Relaxed structures: amorphous La75Hf25 oxide

A learned potential made each cell by melting and quenching, and DFT then relaxed it at 0 K.

A cell of the glass, with its volume free (Hf9La28O60), relaxed in r2SCAN+rVV10:
97
Lattice="11.5527 0 0 0 11.5527 0 0 0 11.5527" pbc="T T T"
O 10.091 1.02 0.06
La 5.619 8.892 0.074
Hf 6.355 3.714 0.449
La 0.506 9.442 0.398
O 9.745 9.731 0.393
Hf 9.357 2.814 0.758
O 4.834 4.976 0.829
O 7.503 11.09 0.936
O 11.036 3.676 1.334
La 5.395 0.637 1.374
O 2.414 3.388 1.436
O 8.084 4.313 1.406
O 6.858 7.515 1.375
La 0.953 1.494 1.542
La 9.115 7.502 1.643
La 2.98 6.888 1.806
Hf 9.241 11.113 2.026
O 5.074 10.051 2.091
O 3.233 0.851 2.421
O 9.189 1.686 2.413
O 6.268 2.631 2.383
O 1.585 8.696 2.507
O 11.357 11.057 2.479
La 6.462 5.599 3.015
O 10.858 6.961 3.041
O 9.222 9.368 3.072
O 4.659 7.379 3.305
La 0.084 4.853 3.43
La 3.181 10.226 3.378
La 3.298 3.124 3.637
O 2.22 5.548 3.596
O 7.728 11.463 3.607
La 6.688 9.246 3.789
Hf 7.751 1.954 3.883
O 0.942 2.644 3.914
O 7.767 7.067 4.048
La 11.33 9.02 4.053
O 4.846 4.716 4.418
O 7.835 3.879 4.705
O 4.822 9.904 5.043
O 2.358 11.47 5.132
O 9.419 1.591 5.194
La 3.823 6.719 5.336
O 6.491 1.466 5.46
La 0.485 0.994 5.552
O 10.766 5.515 5.713
O 10.722 10.553 5.895
O 3.679 2.649 6.034
La 5.968 3.655 6.184
O 1.053 8.366 6.234
O 7.594 9.245 6.159
La 8.343 6.878 6.257
La 4.299 0.224 6.353
La 9.779 3.463 6.404
La 8.457 11.418 6.505
O 5.727 6.223 6.611
O 2.247 5.719 6.745
Hf 0.394 6.566 6.919
O 0.282 2.668 7.344
O 10.351 7.84 7.439
Hf 0.003 9.718 7.606
O 8.194 4.537 7.679
La 2.425 3.566 7.837
O 3.883 9.907 7.883
La 6.061 9.163 8.034
O 0.963 11.466 7.959
O 6.541 0.08 8.319
O 9.101 1.77 8.278
O 7.659 7.259 8.408
O 6.152 2.998 8.548
O 3.684 1.288 8.601
O 9.9 10.381 8.665
O 0.499 5.891 8.779
La 5.919 5.754 8.936
Hf 8.107 3.271 9.249
O 0.907 8.973 9.335
La 11.379 1.427 9.443
O 3.692 4.857 9.392
Hf 5.396 1.349 9.491
La 2.622 7.217 9.575
O 4.902 7.69 9.593
La 9.391 8.13 9.605
La 2.771 10.766 9.632
O 7.35 9.306 10.078
O 1.571 3.096 10.239
O 9.847 3.467 10.335
La 8.332 11.337 10.367
O 7.228 4.711 10.484
O 5.01 11.296 10.72
La 11.508 5.058 10.861
O 7.414 2.108 10.975
O 1.164 0.024 11.186
O 4.773 2.559 11.162
Hf 3.183 3.964 11.253
O 2.141 5.77 11.44
O 10.607 7.105 11.366
O 2.93 8.636 11.432

A cell of the glass, with its volume free (Hf10La28O62), relaxed in r2SCAN+rVV10:
100
Lattice="11.6881 0 0 0 11.6881 0 0 0 11.6881" pbc="T T T"
Hf 7.675 1.637 0.05
O 5.176 5.834 0.349
O 3.054 10.068 0.269
O 8.204 5.553 0.401
O 8.89 8.28 0.488
O 1.101 3.441 0.578
O 2.587 6.237 0.612
O 6.05 8.781 0.565
O 6.222 0.059 0.661
Hf 10.621 0.337 0.941
O 9.808 2.221 0.947
O 11.545 10.116 0.919
O 3.085 1.331 1.517
La 7.117 7.083 1.729
La 0.613 5.636 1.783
O 7.432 2.367 2.108
La 5.114 2.513 2.108
Hf 4.05 5.936 2.092
La 1.886 10.644 2.153
O 0.425 0.839 2.277
Hf 1.521 2.496 2.311
O 3.015 4.152 2.444
O 4.192 7.904 2.375
La 5.585 10.269 2.471
La 10.186 8.925 2.575
O 9.578 11.249 2.611
La 9.233 3.709 2.746
O 5.973 5.232 2.776
O 10.241 6.557 2.856
O 11.648 3.737 3.138
O 7.329 8.827 3.363
O 5.519 0.64 3.679
O 3.573 10.386 3.684
O 0.875 9.017 3.765
O 1.639 6.137 3.875
O 4.05 6.016 4.214
O 2.08 2.495 4.325
O 9.423 1.995 4.4
O 4.895 3.198 4.404
La 3.035 8.168 4.525
Hf 9.675 11.66 4.566
Hf 2.688 4.485 4.753
Hf 5.735 4.985 4.772
La 7.016 1.874 4.872
O 7.56 4.167 4.934
O 9.898 9.619 4.935
La 11.182 6.352 5.1
La 3.615 0.685 5.192
O 11.403 0.334 5.455
La 7.525 8.815 5.612
La 11.535 2.726 5.717
O 8.046 11.576 5.778
O 10.164 4.515 5.951
O 1.264 4.773 6.123
La 0.419 9.933 6.089
O 6.316 6.468 6.153
O 4.14 4.623 6.314
O 9.079 7.146 6.34
O 2.592 10.546 6.305
O 5.596 9.787 6.515
O 5.446 1.665 6.836
O 2.729 2.216 6.946
O 3.386 7.289 6.923
O 0.238 7.653 6.939
La 8.312 5.134 7.074
Hf 4.932 6.214 7.695
Hf 4.355 3.114 7.765
La 6.555 11.466 7.831
O 10.945 2.061 8.084
O 6.126 4.389 8.112
La 3.739 9.438 8.06
La 1.563 6.143 8.24
La 9.927 8.324 8.192
O 11.285 10.405 8.402
O 8.346 9.999 8.545
La 1.485 1.44 8.713
O 3.679 5.042 8.893
La 9.733 0.375 9.08
O 5.373 7.399 9.174
O 8.776 6.271 9.319
O 2.512 11.201 9.371
O 3.697 2.278 9.522
O 1.178 4 9.51
O 2.325 8.1 9.537
O 5.28 10.362 9.623
O 7.236 0.704 9.807
O 11.004 7.891 10.149
O 8.477 3.016 10.438
La 0.871 9.76 10.396
La 6.743 4.67 10.507
O 11.517 0.749 10.748
La 10.878 3.319 10.672
La 4.246 0.298 10.931
La 7.376 9.99 10.865
La 2.956 4.111 10.965
Hf 9.597 6.724 11.09
La 4.087 7.948 11.215
O 5.844 2.74 11.528
O 8.98 11.623 11.49
O 10.935 5.404 11.624

A cell of the glass, with its volume free (Hf9La28O60), relaxed in r2SCAN+rVV10:
97
Lattice="11.439 0 0 0 11.439 0 0 0 11.439" pbc="T T T"
O 3.789 4.316 0.065
La 9.514 4.62 0.083
La 2.608 8.969 0.5
O 9.94 6.783 0.703
O 11.031 0.765 0.799
O 6.571 5.622 0.83
O 8.656 2.547 0.95
O 1.924 6.243 0.979
La 8.061 0.13 1.08
O 9.486 9.72 1.121
O 0.331 8.726 1.154
Hf 1.551 1.424 1.303
O 0.678 3.454 1.256
O 6.495 9.434 1.31
La 4.302 6.23 1.444
La 7.863 7.446 1.629
O 1.711 10.889 1.567
O 3.438 1.916 1.788
La 6.751 3.559 2.137
Hf 11.157 10.534 2.097
O 8.946 4.806 2.498
La 0.06 6.648 2.456
O 6.586 0.972 2.822
O 3.556 8.085 2.81
La 10.285 2.74 2.89
O 9.53 0.259 3.001
O 0.866 1.559 3.232
O 4.615 4.546 3.213
La 2.29 3.789 3.359
O 9.325 7.489 3.438
O 6.21 6.838 3.528
La 5.486 9.252 3.466
La 4.412 1.158 3.913
O 0.237 4.738 4.032
O 0.31 10.098 3.985
O 3.734 10.544 4.396
O 7.544 3.327 4.598
O 0.539 7.433 4.613
Hf 4.78 5.941 4.746
La 8.565 5.584 4.764
La 8.085 0.776 4.861
O 2.804 5.618 4.99
O 2.761 2.366 5.099
La 2.368 8.802 5.057
La 10.018 8.767 5.213
O 10.278 2.225 5.254
La 0.477 0.576 5.41
O 6.614 10.172 5.401
O 4.672 7.78 5.741
Hf 0.817 5.712 5.814
O 5.584 1.744 5.851
O 9.784 10.973 5.924
O 7.85 7.514 6.119
O 5.373 4.772 6.178
O 10.36 5.846 6.424
Hf 6.777 3.302 6.566
Hf 6.327 8.629 6.778
O 1.087 4.048 6.977
O 1.202 9.876 6.973
O 8.255 4.538 7.058
O 1.618 7.111 7.139
La 3.411 3.349 7.169
O 7.981 1.664 7.329
La 10.347 3.324 7.302
O 10.059 8.554 7.532
La 5.663 0.283 7.666
O 4.551 9.618 7.899
O 7.236 9.868 8.105
La 9.405 10.741 8.213
O 11.4 1.005 8.258
La 8.655 6.693 8.318
Hf 0.457 8.282 8.334
O 3.625 1.285 8.385
O 5.816 3.126 8.414
La 3.722 7.322 8.363
O 6.197 7.266 8.419
O 3.391 5.051 8.88
La 2.273 10.935 8.874
O 2.115 8.555 9.527
O 10.951 7.013 9.625
O 11.217 9.828 9.731
La 7.719 2.343 9.77
O 10.59 3.241 9.838
O 8.062 4.868 9.842
O 6.317 0.377 10.079
La 5.66 5.047 10.061
O 9.245 0.608 10.191
Hf 11.104 1.39 10.215
La 6.055 9.296 10.259
O 8.386 8.366 10.403
O 1.716 1.591 10.66
La 1.803 4.676 10.729
O 4.514 7.468 10.819
O 3.763 10.64 10.77
La 4.365 1.564 10.898
Hf 10.288 8.495 11.044
O 6.144 2.929 11.349

A cell of the glass, with its volume free (Hf9La28O60), relaxed in r2SCAN+rVV10:
97
Lattice="11.5803 0 0 0 11.5803 0 0 0 11.5803" pbc="T T T"
O 6.407 4.086 0.142
O 8.541 7.83 0.208
O 11.01 3.884 0.329
O 4.793 9.491 0.354
O 3.397 6.209 0.678
La 0.551 10.57 0.747
O 7.839 0.203 0.776
La 4.178 0.322 0.947
O 2.177 2.984 1.14
La 1.326 5.167 1.275
O 8.335 5.404 1.318
O 10.735 8.754 1.335
O 10.986 0.895 1.362
O 2.183 8.862 1.653
Hf 9.92 4.326 1.903
O 5.325 2.289 2.103
O 10.863 6.119 2.12
Hf 9.244 0.599 2.25
O 6.839 8.658 2.243
La 4.541 8.09 2.327
O 8.676 2.645 2.379
La 8.859 7.486 2.481
La 6.625 4.274 2.574
O 3.143 0.481 3.086
La 0.64 7.951 3.086
La 1.174 1.814 3.196
O 5.186 5.964 3.166
O 11.395 3.815 3.326
O 9.206 10.444 3.274
O 1.992 6.011 3.639
O 10.401 1.161 3.979
O 8.814 5.086 4.012
O 4.773 9.576 4.095
La 5.105 1.57 4.302
La 7.135 9.691 4.441
O 7.145 0.533 4.837
La 9.14 2.828 4.836
O 2.125 3.387 4.765
O 5.843 3.664 4.945
Hf 0.679 4.903 4.862
La 3.949 5.127 4.898
O 11.328 6.696 4.921
O 0.958 9.391 4.858
O 8.694 7.876 5.021
La 3.006 10.658 5.19
O 1.251 0.699 5.403
La 10.752 10.958 5.448
Hf 9.442 6.143 5.717
O 10.656 4.248 6.062
O 4.548 0.751 6.519
O 1.66 5.257 6.76
La 1.021 7.925 6.809
O 6.498 9.395 6.8
O 8.13 2.636 6.851
O 4.535 6.158 6.876
La 1.239 2.433 6.955
O 7.97 5.882 7.083
O 2.899 9.359 7.121
O 9.001 10.455 7.11
La 6.999 0.225 7.18
O 10.584 1.158 7.231
La 6.37 4.191 7.445
O 10.519 7.041 7.359
O 3.795 3.346 7.553
O 0.11 10.081 7.672
La 8.468 8.213 7.935
La 4.872 8.399 7.947
Hf 9.442 2.539 8.341
Hf 3.286 5.197 8.323
Hf 4.282 1.42 8.542
O 6.21 1.998 8.565
O 2.215 1.356 8.724
Hf 10.227 11.052 8.741
O 2.479 7.083 8.767
O 11.275 3.219 8.87
O 4.45 11.02 8.954
La 11.537 5.482 9.105
La 2.002 10.669 9.057
O 8.723 0.898 9.232
O 5.003 5.171 9.416
O 8.281 3.754 9.499
O 6.682 8.023 9.545
O 9.666 6.585 9.829
O 9.507 9.49 9.827
O 2.181 4.357 9.874
O 11.507 0.211 10.056
O 0.66 9.159 10.499
La 7.567 5.854 10.606
O 4.637 1.843 10.65
La 7.116 2.055 10.846
La 0.888 2.215 10.805
La 2.659 7.894 11.01
Hf 10.488 8.026 11.012
O 0.532 6.656 11.121
O 2.286 0.103 11.4
La 4.146 4.02 11.437
La 7.086 9.548 11.504

A cell of the glass, with its volume free (Hf10La28O62), relaxed in r2SCAN+rVV10:
100
Lattice="11.649 0 0 0 11.649 0 0 0 11.649" pbc="T T T"
La 0.816 5.465 0.099
La 8.077 6.147 0.289
O 3.901 7.212 0.302
O 4.468 9.959 0.264
La 4.103 0.695 0.425
O 10.763 2.552 0.38
La 9.548 0.433 0.571
O 2.95 4.372 0.697
O 6.056 4.878 0.737
O 1.942 1.52 1.147
O 0.827 7.75 1.24
O 0.324 10.726 1.161
La 6.774 2.716 1.632
La 6.794 9.756 1.641
La 3.036 8.75 1.826
O 5.829 0.277 2.054
La 4.543 5.757 2.084
O 8.602 7.641 2.185
O 8.98 10.534 2.237
O 8.261 4.656 2.316
Hf 2.463 3.267 2.364
O 0.697 4.425 2.381
O 8.605 1.676 2.467
O 4.444 2.684 2.455
Hf 1.144 0.255 2.605
La 10.252 3.357 2.574
La 10.546 8.856 2.583
O 5.297 8.155 2.769
O 2.934 10.844 3.003
O 11.179 1.162 3.339
O 2.954 4.805 3.703
O 2.135 1.762 3.786
La 8.074 6.317 4.055
O 2.932 8.029 4.112
La 4.593 0.775 4.163
O 5.662 5.842 4.238
La 9.052 0.229 4.252
O 0.689 10.565 4.342
O 10.223 5.247 4.407
La 0.883 5.897 4.502
O 11.52 7.898 4.516
Hf 5.031 7.833 4.798
O 9.507 9.629 4.838
Hf 2.557 9.886 4.99
O 6.896 0.394 5.249
O 4.635 9.814 5.345
O 9.36 2.417 5.419
La 0.733 1.328 5.699
La 4.174 4.616 5.696
O 6.815 8.003 5.717
O 4.722 2.427 5.756
O 0.365 3.683 5.86
Hf 11.187 9.41 5.85
O 2.767 0.029 5.996
Hf 9.936 4.15 6.047
O 8.074 4.952 6.22
O 4.285 6.858 6.425
La 7.053 2.533 6.51
O 1.727 9.144 6.646
La 6.622 10.237 6.749
O 10.877 11.365 6.678
O 0.725 6.068 7.065
O 10.675 8.882 7.681
O 5.576 4.068 7.779
La 6.668 6.267 7.827
O 5.4 0.463 7.882
O 1.483 2.087 7.876
Hf 0.929 4.082 7.878
O 2.872 4.566 7.888
O 10.415 4.399 8.002
La 2.607 7.102 8.08
La 3.945 2.217 8.176
La 2.829 10.809 8.276
O 8.061 2.217 8.42
O 8.331 10.637 8.435
Hf 10.404 10.842 8.614
La 10.512 6.782 8.758
O 8.311 7.496 8.954
O 6.008 9.38 9.06
O 4.78 6.732 9.31
O 0.706 10.862 9.281
O 3.015 8.958 9.619
La 6.925 0.789 9.739
O 10.251 0.847 9.791
O 0.692 3.872 9.876
O 7.34 5.008 9.918
O 0.878 7.045 9.892
Hf 7.926 9.217 9.917
O 2.971 0.704 9.977
La 9.377 3.401 10.021
O 10.044 9.428 10.274
La 5.066 4.582 10.351
La 0.814 1.589 10.456
Hf 4.807 8.4 10.525
O 5.135 2.232 10.559
La 0.713 9.132 10.887
O 10.148 5.63 11.008
O 7.685 10.769 11.279
O 7.956 2.094 11.402
O 6.778 8.17 11.356

A cell of the glass, with its volume free (Hf9La28O60), relaxed in r2SCAN+rVV10:
97
Lattice="11.4863 0 0 0 11.4863 0 0 0 11.4863" pbc="T T T"
Hf 2.703 3.234 0.153
La 11.185 5.037 0.556
O 1.298 6.931 0.582
O 8.533 10.528 0.583
O 9.195 3.789 0.691
La 4.958 0.727 0.751
O 10.45 0.857 0.8
O 6.778 2.214 0.792
O 2.375 0.714 0.951
La 10.584 8.632 1.506
O 4.105 2.806 1.579
La 5.291 4.728 1.616
O 5.146 9.392 1.748
O 1.62 3.972 1.836
O 4.065 6.776 1.775
La 8.465 1.04 1.937
La 0.382 1.828 2.162
O 10.381 6.526 2.209
La 2.824 10.15 2.218
O 7.643 8.167 2.365
O 1.087 8.658 2.994
O 4.401 0.391 3.132
Hf 5.424 7.906 3.055
O 1.11 11.481 3.185
La 8.562 5.718 3.265
La 1.953 6.11 3.272
O 6.203 6.006 3.426
O 10.016 9.977 3.471
O 9.913 2.099 3.685
La 3.181 2.356 3.789
O 7.505 11.262 3.75
O 3.759 4.572 3.865
Hf 8.183 9.236 4.046
O 11.475 5.016 4.187
O 3.818 7.675 4.276
Hf 0.401 10.038 4.381
O 6.225 8.908 4.694
O 1.066 2.371 4.898
O 8.745 7.444 4.879
Hf 10.854 3.418 5.226
O 8.977 4.457 5.174
O 2.385 10.352 5.193
La 5.432 11.289 5.215
La 9.017 0.646 5.404
La 4.693 5.741 5.644
O 0.247 8.581 5.817
O 3.889 1.548 5.877
La 10.729 6.539 5.871
O 11.174 11.266 5.892
O 2.053 6.223 5.993
O 8.57 9.904 6.076
La 2.618 8.425 6.383
O 6.942 1.381 6.477
La 1.708 0.765 6.65
O 9.834 2.32 6.807
O 6.71 5.681 6.944
O 11.276 4.489 6.963
La 7.102 8.173 7.018
La 7.767 3.643 7.056
O 4.746 7.609 7.43
O 5.841 10.229 7.465
La 10.568 9.851 7.64
O 4.112 4.501 7.65
La 1.851 5.021 8.031
O 10.056 7.482 8.022
La 4.269 2.233 8.222
O 1.775 2.639 8.2
O 1.38 9.451 8.303
O 3.247 0.036 8.452
La 7.074 0.295 8.719
La 10.858 2.869 8.973
O 11.174 0.448 9.081
O 6.455 2.81 9.14
La 4.222 9.429 9.097
O 8.746 4.392 9.196
La 5.487 5.797 9.222
O 8.746 10.266 9.218
O 7.455 7.298 9.278
O 2.668 6.921 9.422
Hf 9.245 6.372 9.458
O 11.267 5.515 9.705
La 0.63 7.959 9.944
O 8.802 1.578 10.115
La 1.725 0.144 10.261
O 5.808 10.689 10.428
O 3.716 1.918 10.489
O 5.072 7.685 10.628
Hf 9.828 11.3 10.641
Hf 7.738 3.323 10.805
O 0.827 2.86 10.972
O 11.315 9.928 11.001
O 9.703 7.338 11.096
O 3.589 4.979 11.161
O 6.646 4.983 11.212
O 2.746 9.215 11.212
Hf 3.253 7.17 11.435
La 7.065 8.812 11.411
